Relaxed surfaces of IrAlSi (Amm2)

Miller indices refer to the conventional cell with roughly a = 3.5 Å, b = 10.9 Å, c = 7.0 Å. A slab's termination, or an adsorbate's site, needn't be the most stable one. Unless it was free, the lattice is the bulk crystal's, which may come from another functional.

A (120) slab (9 Al, 9 Ir and 9 Si atoms), relaxed in RPBE with the first 11 atoms held:
27
Lattice="6.9576 0 0 -3.4788 6.5107 0 0 0 22.943" pbc="T T F"
Al 5.625 0.108 9.833
Si 5.257 2.9 10.135
Al -1.333 5.692 10.436
Ir 3.456 1.531 11.024
Si 0.905 1.597 10.982
Ir -0.001 3.866 11.622
Al 2.537 3.866 11.622
Ir 3.456 6.202 12.22
Si 0.905 6.136 12.263
Al 5.625 2.041 12.808
Si -1.701 4.833 13.11
Si 5.022 1.19 7.409
Al -1.305 4.072 7.792
Si -2.518 6.325 8.148
Ir -0.07 6.288 8.304
Ir -0.03 1.989 8.588
Al 2.557 2.156 8.573
Si 0.979 4.254 9.208
Ir 3.526 4.38 9.318
Al 2.132 1.018 13.485
Ir 3.53 3.299 13.941
Si 1.017 3.406 14.024
Ir 0.06 5.667 14.545
Al 2.607 5.554 14.616
Ir -0.198 1.478 14.885
Si 4.379 1.318 15.114
Al -1.295 3.679 15.474

A (120) slab (9 Al, 9 Ir and 9 Si atoms), relaxed in RPBE with the first 16 atoms held:
27
Lattice="6.9576 0 0 -3.4788 6.5107 0 0 0 22.943" pbc="T T F"
Al -1.295 3.679 6.219
Si 4.379 1.318 6.579
Ir -0.198 1.478 6.808
Al 2.607 5.554 7.077
Ir 0.06 5.667 7.148
Si 1.017 3.406 7.669
Ir 3.53 3.299 7.752
Al 2.132 1.018 8.208
Si -1.701 4.833 8.583
Al 5.625 2.041 8.885
Si 0.905 6.136 9.43
Ir 3.456 6.202 9.473
Ir -0.001 3.866 10.071
Al 2.537 3.866 10.071
Ir 3.456 1.531 10.669
Si 0.905 1.597 10.711
Al -1.328 5.723 11.129
Si 5.252 2.923 11.492
Al 5.628 0.147 11.865
Ir 3.534 4.418 12.338
Si 0.985 4.29 12.465
Ir -0.035 2.026 13.081
Al 2.555 2.211 13.114
Ir -0.071 6.332 13.321
Si -2.501 6.373 13.473
Al -1.305 4.114 13.836
Si 5.001 1.238 14.252

A (120) slab with CO added as an adsorbate (9 Al, 1 C, 9 Ir, 1 O and 9 Si atoms), relaxed in RPBE with the first 17 atoms held:
29
Lattice="6.9576 0 0 -3.4788 6.5107 0 0 0 22.943" pbc="T T F"
Si 5.022 1.19 6.159
Al -1.305 4.072 6.542
Si -2.518 6.325 6.898
Ir -0.07 6.288 7.054
Ir -0.03 1.989 7.338
Al 2.557 2.156 7.323
Si 0.979 4.254 7.958
Ir 3.526 4.38 8.068
Al 5.625 0.108 8.583
Si 5.257 2.9 8.885
Al -1.333 5.692 9.186
Si 0.905 1.597 9.732
Ir 3.456 1.531 9.774
Ir -0.001 3.866 10.372
Al 2.537 3.866 10.372
Si 0.905 6.136 11.013
Ir 3.456 6.202 10.97
Al 5.631 1.959 11.389
Si -1.866 4.643 11.765
Al 2.008 0.744 12.372
Ir 3.485 2.97 12.602
Si 0.996 3.141 12.775
Ir 0.042 5.363 13.112
Al 2.595 5.253 13.333
Si 4.344 0.968 13.725
Ir -0.19 1.149 13.72
Al -1.358 3.421 14.048
C 0.507 0.792 15.437
O 0.915 0.638 16.518

A (120) slab (9 Al, 9 Ir and 9 Si atoms), relaxed in RPBE with the first 17 atoms held:
27
Lattice="6.9576 0 0 -3.4788 6.5107 0 0 0 22.943" pbc="T T F"
Si 5.022 1.19 6.159
Al -1.305 4.072 6.542
Si -2.518 6.325 6.898
Ir -0.07 6.288 7.054
Ir -0.03 1.989 7.338
Al 2.557 2.156 7.323
Si 0.979 4.254 7.958
Ir 3.526 4.38 8.068
Al 5.625 0.108 8.583
Si 5.257 2.9 8.885
Al -1.333 5.692 9.186
Si 0.905 1.597 9.732
Ir 3.456 1.531 9.774
Ir -0.001 3.866 10.372
Al 2.537 3.866 10.372
Si 0.905 6.136 11.013
Ir 3.456 6.202 10.97
Al 5.609 1.983 11.392
Si -1.847 4.685 11.808
Al 2.05 0.822 12.28
Ir 3.502 3.034 12.633
Si 1.022 3.221 12.788
Ir 0.025 5.437 13.156
Al 2.593 5.335 13.332
Ir -0.246 1.296 13.503
Si 4.371 1.043 13.783
Al -1.341 3.483 14.127
